Relaxed structures: amorphous In51Ga27Si22 oxide

A learned potential made each cell by melting and quenching, and DFT then relaxed it at 0 K.

A cell of the glass, with its volume free (Ga10In20O63Si9), relaxed in r2SCAN+rVV10:
102
Lattice="11.05 0 0 0 11.05 0 0 0 11.05" pbc="T T T"
In 4.582 11.005 0.024
In 10.148 4.332 0.158
O 1.584 8.606 0.209
O 6.716 10.774 0.15
O 9.373 8.223 0.326
In 6.894 5.099 0.644
O 0.161 6.172 0.649
Si 4.659 7.516 0.692
O 1.2 0.096 0.807
O 4.781 4.295 0.83
O 6.123 6.973 0.974
O 4.559 9.081 1.081
O 8.781 5.793 1.214
Si 9.903 6.968 1.204
O 9.396 0.853 1.34
O 3.47 6.751 1.581
In 2.583 1.641 1.788
O 4.162 0.36 1.975
In 7.481 10.814 2.024
O 10.412 3.734 2.146
In 10.847 10.716 2.401
Ga 4.741 4.211 2.698
O 6.622 4.42 2.705
O 10.199 7.183 2.84
O 0.92 1.493 2.918
In 8.977 2.468 2.914
O 9.02 9.701 2.888
Ga 4.427 9.847 3.018
Si 3.232 6.859 3.185
O 3.621 2.903 3.252
O 7.328 1.379 3.367
O 1.712 6.385 3.522
O 6.23 9.916 3.491
In 10.806 5.133 3.655
O 7.502 6.782 3.746
Ga 8.698 8.114 3.701
O 3.556 8.332 3.73
O 0.977 9.72 3.736
O 4.306 5.723 3.792
Si 7.371 5.214 3.959
O 8.743 4.343 4.289
Si 0.565 2.01 4.43
O 10.059 1.669 4.523
O 0.931 3.596 4.612
O 3.768 10.941 4.554
In 0.765 7.878 4.7
Ga 2.065 10.469 5.035
In 6.602 0.172 5.136
In 3.781 1.974 5.17
O 9.796 8.23 5.208
O 6.463 4.832 5.253
O 1.593 1.204 5.395
Ga 4.779 5.615 5.712
O 0.2 6.02 5.663
O 5.797 2.043 5.799
O 7.474 8.738 5.997
In 1.939 4.715 6.09
O 3.08 6.48 6.144
In 7.617 3.189 6.166
O 3.898 3.973 6.185
O 1.728 9.07 6.232
O 8.137 1.116 6.416
Si 8.981 8.655 6.547
O 5.616 10.377 6.763
O 5.661 6.711 7.012
O 9.589 10.056 7.028
Ga 5.971 8.606 7.184
O 3.373 1.495 7.264
Ga 2.597 7.824 7.333
Si 9.267 0.522 7.413
O 10.639 1.331 7.52
O 9.184 3.882 7.506
O 9.25 7.556 7.716
O 0.934 4.282 7.818
In 10.743 6.042 7.771
In 4.969 2.579 7.939
In 3.855 10.701 7.942
O 6.614 3.788 7.958
O 4.097 8.65 7.951
Ga 10.757 3.005 8.15
O 1.433 7.036 8.531
In 5.13 5.966 8.843
O 6.972 8.944 8.859
O 8.586 0.529 8.959
Ga 8.075 4.383 9.011
O 5.384 0.682 9.16
O 4.272 4.103 9.31
Ga 6.977 10.744 9.37
O 9.614 5.6 9.481
O 7.031 5.936 9.612
In 8.393 7.555 9.684
O 0.178 10.314 9.661
O 2.89 10.524 9.881
O 10.741 2.74 9.994
O 4.088 7.074 10.25
In 10.18 0.818 10.442
In 1.909 6.697 10.63
Si 1.472 10.056 10.606
O 8.064 3.609 10.727
Si 3.59 3.828 10.792
O 3.38 2.23 11.028
O 2.243 4.664 10.954

A cell of the glass, with its volume free (Ga11In19O61Si8), relaxed in r2SCAN+rVV10:
99
Lattice="10.7357 0 0 0 10.7357 0 0 0 10.7357" pbc="T T T"
In 4.899 7.947 0.333
O 3.949 1.636 0.697
In 10.361 1.602 0.759
O 1.481 8.805 0.913
O 0.765 3.324 0.953
O 2.415 6.273 1.042
In 2.936 10.5 1.005
Si 8.194 7.937 1.215
O 6.703 8.675 1.158
O 8.495 3.903 1.298
Ga 7.453 10.588 1.298
Si 3.645 5.243 1.397
O 5.016 6.119 1.642
O 8.73 1.119 1.85
In 10.235 4.68 1.948
O 8.897 9.26 1.918
O 8.154 6.564 2.041
O 3.973 8.927 1.996
In 4.81 2.35 2.4
O 0.816 0.367 2.509
O 6.19 0.536 2.52
O 3.47 4.132 2.601
In 1.92 7.719 2.656
O 0.326 6.208 2.895
Ga 10.104 9.959 3.131
O 3.362 0.848 3.153
O 6.365 3.591 3.188
In 6.554 5.89 3.188
In 8.065 2.035 3.568
O 9.759 3.348 3.607
In 5.397 9.688 3.58
Si 1.841 0.971 3.654
O 0.257 8.557 3.907
O 1.479 2.489 4.025
O 2.894 6.635 4.094
O 6.019 7.764 4.154
O 9.265 0.275 4.372
Ga 10.356 6.834 4.492
O 3.656 9.143 4.619
Si 0.18 3.205 4.737
O 8.704 5.926 4.717
In 2.977 4.638 4.757
O 5.158 5.402 4.808
O 1.589 0.09 5.039
O 6.593 1.801 4.988
Ga 4.382 7.247 4.965
Ga 5.892 3.614 5.102
O 0.857 4.589 5.19
O 4.15 3.012 5.595
O 6.58 9.883 5.637
Si 2.767 9.888 5.741
O 10.357 2.348 5.963
O 7.361 4.073 6.053
In 10.17 0.221 6.223
Si 8.316 5.341 6.209
O 0.05 6.932 6.26
Ga 6.844 0.788 6.478
Ga 6.631 8.304 6.559
O 2.08 8.734 6.646
O 3.674 0.012 6.759
O 2.818 5.449 6.771
O 4.818 7.736 6.774
O 7.564 6.641 6.933
O 9.452 4.775 7.255
O 8.476 0.949 7.392
Ga 4.355 2.633 7.396
In 0.834 5.301 7.365
O 9.777 9.289 7.423
Ga 0.504 8.205 7.531
O 5.806 1.504 7.796
O 0.459 0.932 8.014
In 9.847 2.756 7.993
In 4.228 6.149 8.026
O 5.079 4.252 8.135
O 6.963 8.745 8.349
In 3.581 9.361 8.286
O 0.885 3.713 8.691
O 3.481 2.003 8.843
O 0.675 6.892 8.898
In 8.407 10.127 8.909
In 7.703 6.801 9.037
O 1.497 9.419 9.038
Si 0.693 0.052 9.342
O 3.388 7.539 9.431
O 7.67 4.761 9.589
O 5.707 6.441 9.686
In 5.287 1.163 9.831
O 9.052 2.492 9.907
Ga 5.641 4.518 9.874
In 2.25 3.013 10.142
O 4.356 9.943 10.108
O 10.028 10.581 10.159
O 7.115 0.253 10.299
Ga 1.692 7.591 10.269
O 1.504 0.921 10.496
O 8.797 7.786 10.453
Si 7.973 3.503 10.582
O 6.384 2.976 10.724
O 3.872 4.416 10.713

A cell of the glass, with its volume free (Ga10In20O61Si8), relaxed in r2SCAN+rVV10:
99
Lattice="10.7866 0 0 0 10.7866 0 0 0 10.7866" pbc="T T T"
O 3.737 4.564 0.166
O 10.473 2.932 0.258
O 4.799 7.256 0.482
Si 7.136 2.743 0.562
Ga 4.968 9.086 0.615
O 6.732 9.414 0.588
Ga 3.934 2.815 0.65
O 2.102 9.429 0.789
O 8.949 10.369 0.865
In 0.044 9.546 1.047
In 9.871 6.411 1.071
O 7.833 6.171 1.235
O 5.698 2.444 1.271
O 8.262 2.855 1.733
In 3.589 6.139 1.745
Si 9.914 3.072 1.788
Si 7.809 9.485 1.803
O 0.92 6.963 1.862
O 4.346 10.251 1.901
O 9.157 8.437 2.241
O 3.242 2.185 2.274
O 10.225 4.564 2.337
O 5.387 5.303 2.662
O 2.531 4.666 2.77
Ga 6.893 6.428 2.791
O 6.736 8.277 2.81
In 2.589 9.417 2.799
In 5.44 0.871 2.867
O 10.277 1.91 2.865
O 7.415 10.729 2.875
O 0.498 9.825 3.215
O 3.486 7.643 3.293
Si 2.887 3.243 3.476
In 0.867 5.686 3.481
In 8.395 1.556 3.929
O 6.442 2.27 4.023
O 7.561 5.168 3.969
Ga 9.892 8.592 4.012
Ga 5.951 4.116 4.097
O 2.805 0.134 4.389
O 1.607 2.921 4.409
In 0.783 0.922 4.486
O 4.169 3.357 4.459
O 10.034 6.709 4.452
Ga 6.469 8.815 4.559
O 5.308 10.287 4.712
O 8.239 8.977 5.034
O 1.973 6.431 5.125
O 5.572 7.244 5.08
O 9.635 0.435 5.17
Ga 3.631 7.287 5.191
In 8.903 4.959 5.447
Si 3.882 10.456 5.545
O 8.751 2.889 5.676
O 0.038 8.806 5.744
O 6.053 4.281 6.018
Ga 0.481 6.988 6.054
O 3.438 8.992 6.093
O 0.002 5.066 6.267
In 4.766 2.652 6.438
Ga 9.329 9.728 6.428
O 0.752 1.704 6.571
In 1.408 3.629 6.696
O 4.045 0.71 6.753
Ga 9.727 1.832 6.84
In 5.879 6.186 6.891
O 3.761 6.581 7.101
O 3.309 3.765 7.341
O 8.042 5.533 7.343
O 8.646 8.428 7.636
O 9.304 0.292 7.711
O 5.923 8.204 7.717
O 6.172 2.123 7.881
O 0.492 7.053 7.93
In 3.803 8.384 8.172
In 7.297 3.758 8.276
Si 7.268 8.62 8.519
O 9.418 2.988 8.55
In 9.333 6.652 8.595
O 1.856 9.191 8.669
O 5.539 5.252 8.769
O 1.136 3.924 8.914
In 3.316 5.077 8.922
O 7.189 10.159 8.909
Si 1.198 7.796 9.231
In 5.61 0.701 9.26
Si 10.482 3.748 9.606
O 2.501 6.899 9.625
O 7.596 7.426 9.6
In 9.047 0.379 9.747
O 4.371 9.773 9.694
In 2.322 0.036 10.013
O 9.832 5.213 10.011
O 3.766 1.584 10.068
O 10.666 7.914 10.224
O 0.3 0.286 10.266
O 7.361 1.516 10.329
O 7.152 4.044 10.4
In 6.345 6.018 10.562

A cell of the glass, with its volume free (Ga10In20O63Si9), relaxed in r2SCAN+rVV10:
102
Lattice="10.985 0 0 0 10.985 0 0 0 10.985" pbc="T T T"
Ga 10.857 4.485 0.111
O 1.719 4.797 0.108
In 2.628 6.657 0.066
In 5.139 4.045 0.471
O 8.756 0.965 0.842
O 3.9 8.422 0.753
In 9.032 9.777 0.783
Si 5.558 8.278 1.049
O 6.174 9.764 1.241
O 10.595 3.099 1.292
O 1.207 7.447 1.356
O 3.885 2.774 1.52
In 1.717 9.442 1.664
In 4.785 0.412 1.834
In 10.198 6.903 2.042
O 8.566 8.18 1.971
O 10.766 10.181 2.016
O 6.422 1.702 2.128
O 6.086 4.672 2.107
O 2.681 0.271 2.165
Si 7.993 1.28 2.247
O 5.766 7.493 2.47
Si 3.455 3.32 2.984
O 8.57 2.536 3.114
O 8.117 10.867 3.054
O 3.514 4.947 3.216
O 1.915 2.876 3.344
In 10.611 3.216 3.348
Ga 5.273 5.934 3.34
O 4.983 10.067 3.445
Ga 1.753 1.022 3.525
O 10.294 5.261 3.477
In 6.859 9.108 3.536
In 6.623 3.27 3.728
O 2.381 9.044 3.719
O 10.794 7.935 3.78
In 9.91 10.145 3.96
O 4.474 2.609 4.075
O 0.006 1.174 4.174
Si 1.157 8.408 4.533
O 6.345 5.112 4.578
O 4.32 6.828 4.764
Ga 3.831 10.04 4.841
O 8.462 9.015 4.882
O 2.579 0.507 5.149
In 2.954 5.343 5.347
In 10.508 6.139 5.447
O 1.534 7.088 5.391
O 0.488 9.565 5.488
O 1.054 4.471 5.575
O 5.086 0.277 5.748
O 7.638 3.117 5.704
O 6.04 8.459 5.709
O 8.574 6.488 6.021
In 3.952 1.976 6.146
Si 4.733 7.497 6.23
In 0.804 0.412 6.444
Ga 7.808 8.227 6.444
O 3.65 8.888 6.356
In 7.162 5.063 6.451
O 4.148 3.972 6.568
O 9.748 0.682 6.731
Ga 8.926 2.329 6.681
O 1.657 2.227 6.988
O 10.22 3.597 7.049
Si 0.868 3.675 7.017
O 3.437 6.577 7.115
O 5.799 6.541 7.188
Ga 5.658 10.448 7.246
O 7.438 10.005 7.268
O 10.974 6.961 7.504
In 1.836 7.929 7.456
O 4.822 1.061 8.123
O 1.676 4.552 8.13
O 1.103 10.053 8.123
O 7.88 1.887 8.257
In 4.55 5.171 8.255
O 8.084 7.692 8.345
O 6.726 4.299 8.449
In 8.773 10.939 8.483
O 5.246 9.261 8.643
In 9.877 7.133 9.195
Si 7.368 3.055 9.28
O 2.463 7.909 9.416
Ga 6.838 8.571 9.397
Si 4.657 1.624 9.618
O 3.574 2.815 9.619
O 10.46 0.488 9.746
Ga 1.944 3.591 9.682
Si 0.517 10.178 9.656
O 0.165 3.088 9.798
In 3.632 9.558 9.907
O 6.02 2.479 10.137
O 10.506 8.949 10.086
O 7.877 9.97 10.053
O 8.535 3.317 10.335
O 4.249 5.453 10.266
O 4.418 0.423 10.666
O 1.779 10.333 10.656
Ga 9.912 2.053 10.823
O 6.21 7.533 10.76
O 9.956 6.055 10.983

A cell of the glass, with its volume free (Ga11In19O61Si8), relaxed in r2SCAN+rVV10:
99
Lattice="10.8884 0 0 0 10.8884 0 0 0 10.8884" pbc="T T T"
Ga 1.751 0.461 0.044
Ga 2.388 5.719 0.09
O 3.188 7.383 0.163
In 6.897 8.664 0.236
O 6.215 6.703 0.32
O 10.111 3.013 0.447
O 2.522 2.034 0.6
In 6.833 1.128 0.693
O 3.847 4.717 0.663
O 0.743 5.504 0.779
Ga 7.741 5.873 0.961
O 5.267 2.398 1.276
Si 9.786 8.479 1.33
O 8.437 7.535 1.48
In 2.211 8.57 1.463
O 6.028 10.092 1.512
O 2.292 10.543 1.632
Si 9.584 2.755 1.948
O 9.451 9.933 1.885
O 0.254 7.875 1.966
O 8.203 1.855 2.099
In 5.075 4.441 2.265
O 7.061 4.824 2.26
In 3.216 1.434 2.518
O 9.658 4.296 2.584
O 10.5 1.8 2.925
In 0.474 5.954 2.878
O 2.548 7.394 3.087
Si 5.807 10.018 3.159
O 4.941 8.642 3.429
O 4.912 0.49 3.491
In 9.046 0.167 3.562
O 4.275 3.138 3.698
O 1.568 4.448 3.685
O 4.489 5.9 3.747
Si 3.941 7.432 3.915
O 7.169 10.25 3.949
In 8.207 4.787 4.02
O 1.988 1.261 4.169
O 9.867 6.699 4.175
Ga 5.583 1.987 4.484
In 0.531 2.794 4.511
O 7.179 2.88 4.75
In 3.247 4.569 4.971
O 7.048 6.124 4.987
O 9.742 9.377 5.228
Si 10.225 7.811 5.319
O 9.659 3.877 5.364
O 9.43 1.099 5.48
O 3.569 7.622 5.492
O 0.961 7.883 5.455
O 4.662 1.728 6.026
In 2.681 1.048 6.105
O 1.961 3.097 6.142
Ga 8.396 2.481 6.197
O 5.036 4.877 6.394
O 2.074 5.684 6.416
Si 6.393 5.844 6.406
Si 2.208 7.319 6.355
O 9.599 7.167 6.703
Ga 10.056 10.619 6.658
In 9.734 5.121 7.038
O 0.881 0.311 7.058
O 3.328 10.252 7.089
O 6.036 7.268 7.154
O 7.536 5.094 7.335
O 7 2.118 7.457
In 5.144 3.071 7.493
O 6.535 9.989 7.693
O 9.306 3.227 7.841
O 2.147 7.949 7.817
In 2.029 4.143 7.966
Ga 1.666 9.727 8.006
Si 6.613 8.425 8.13
O 9.104 0.383 8.204
O 10.596 9.243 8.204
O 3.399 2.583 8.511
Ga 9.829 7.602 8.631
Ga 7.243 0.66 8.68
O 10.55 5.932 8.836
In 4.43 10.327 8.77
O 7.98 7.977 8.887
In 7.594 3.894 9.111
O 2.942 5.492 9.215
O 5.569 4.269 9.333
In 10.105 2.045 9.391
O 0.667 3.554 9.351
O 5.432 8.436 9.354
O 5.528 0.93 9.66
Ga 9.645 10.107 9.719
O 2.489 10.22 9.663
In 4.746 6.333 9.812
O 7.939 2.039 9.986
O 7.836 10.354 10.335
O 0.003 0.423 10.376
In 4.158 2.864 10.441
Ga 10.519 4.732 10.418
O 8.648 5.118 10.467
O 10.048 8.485 10.581

A cell of the glass, with its volume free (Ga10In20O63Si9), relaxed in r2SCAN+rVV10:
102
Lattice="10.9834 0 0 0 10.9834 0 0 0 10.9834" pbc="T T T"
Si 3.34 2.184 0.092
Si 0.332 2.278 0.346
O 5.764 4.412 0.486
O 1.133 6.823 0.45
O 3.274 3.723 0.558
Si 4.3 5.021 0.636
O 2.148 9.717 0.581
In 7.777 4.525 0.709
Ga 10.367 6.646 0.925
In 2.957 7.648 1.049
O 7.998 2.354 1.1
O 8.383 9.749 1.078
O 4.021 1.185 1.214
Ga 5.043 10.499 1.184
O 7.425 6.741 1.259
O 9.582 5.168 1.764
O 0.26 2.539 2.003
O 3.826 5.829 1.995
O 4.303 9.058 2.018
Ga 1.229 10.033 2.076
O 9.995 8.032 2.256
Si 9.306 9.547 2.396
O 10.519 10.659 2.431
Ga 7.02 1.931 2.521
O 6.024 0.294 2.579
Ga 10.804 4.241 2.784
O 1.604 8.388 2.916
O 0.961 5.662 3.113
O 5.498 2.847 3.205
O 7.264 4.653 3.167
In 7.939 6.644 3.232
O 2.119 0.187 3.263
In 3.941 1.399 3.318
In 0.401 1.434 3.841
O 2.764 3.042 3.815
In 2.934 5.43 3.845
Ga 0.223 7.333 3.796
O 8.447 9.64 3.763
In 3.28 9.251 3.986
O 7.803 1.569 4.131
Si 6.086 4.081 4.119
O 10.509 3.484 4.439
O 3.74 7.323 4.361
O 9.589 6.675 4.477
In 6.655 10.802 4.511
O 4.858 4.978 4.678
O 4.494 10.847 4.823
O 10.8 9.103 5.067
O 7.117 7.035 5.198
O 10.047 0.959 5.327
Si 2.612 2.926 5.466
In 8.733 2.953 5.506
O 6.73 3.647 5.549
O 1.093 6.963 5.528
O 1.571 1.703 5.626
Ga 9.368 10.225 5.567
O 2.215 4.473 5.781
In 5.139 6.997 5.762
O 2.286 9.366 5.922
Si 0.934 8.49 6.114
O 3.951 2.446 6.24
Ga 8.708 6.749 6.178
O 7.601 10.187 6.158
In 0.309 4.992 6.385
O 9.209 5.026 6.575
In 3.688 10.647 6.908
In 5.132 3.947 6.964
O 4.886 8.676 7.038
In 0.207 1.246 7.219
O 4.548 5.858 7.382
O 10.01 10.527 7.419
O 8.649 2.351 7.456
O 8.808 8.1 7.492
O 0.309 8.38 7.587
O 0.246 3.193 7.713
O 5.45 0.165 7.858
In 6.755 9.418 7.89
O 2.003 0.333 8.024
O 0.421 5.627 8.399
Si 9.816 9.2 8.363
O 6.406 3.728 8.458
Si 7.802 2.99 8.66
In 4.399 7.323 8.837
Ga 10.531 4.178 9.128
O 2.669 8.39 9.289
O 8.421 9.751 9.291
Ga 5.608 1.029 9.445
In 0.826 7.298 9.427
O 6.284 7.975 9.355
O 7.345 1.654 9.52
O 4.096 1.972 9.683
O 8.713 3.961 9.654
O 10.795 9.253 9.737
In 1.638 10.301 9.712
O 9.552 6.897 10.307
O 3.923 6.249 10.58
O 10.367 1.147 10.681
In 7.845 8.062 10.672
O 6.055 10.696 10.697
In 8.425 0.473 10.815
O 0.24 3.768 10.761
O 1.805 1.607 10.966
